Relaxed crystal structures

AgBr2Cl (Cm), relaxed in r2SCAN:
{"group": "Cm", "cell": {"a": 7.268, "b": 4.068, "c": 7.544, "beta": 93.85}, "sites": [["Ag", "2a", 0, 0, 0], ["Br", "2a", 0.3434, 0, 0.224], ["Br", "2a", 0.4991, 0, 0.5219], ["Cl", "2a", 0.6593, 0, 0.8426]]}

AgBr2Cl (P21/m), relaxed in r2SCAN:
{"group": "P2_1/m", "cell": {"a": 8.136, "b": 4.281, "c": 6.914, "beta": 110.61}, "sites": [["Ag", "2e", 0.9816, 0.25, 0.2282], ["Cl", "2e", 0.1841, 0.25, -0.0049], ["Br", "2e", 0.8034, 0.25, 0.504], ["Br", "2e", 0.4992, 0.25, 0.2517]]}
